Relaxed structures from a DFT study of the Σ3 (110)/(114)[1-10] asymmetric tilt grain boundary in fcc Au

They can include metastable forms and reference structures, such as a clean host or a free molecule. Learned potentials proposed many of the starting structures, and made any amorphous part.

The cleaved cell (Au10), relaxed in r2SCAN:
10
Lattice="2.9164 0 0 0 4.1245 0 0 0 27.5822" pbc="T T F"
Au 1.414 2.065 7.346
Au 2.875 0.003 8.595
Au 1.437 2.065 10.183
Au 2.905 0.003 11.591
Au 1.459 2.065 13.078
Au 0.01 0.003 14.505
Au 1.48 2.065 15.991
Au 0.032 0.003 17.399
Au 1.51 2.065 18.988
Au 0.055 0.003 20.236
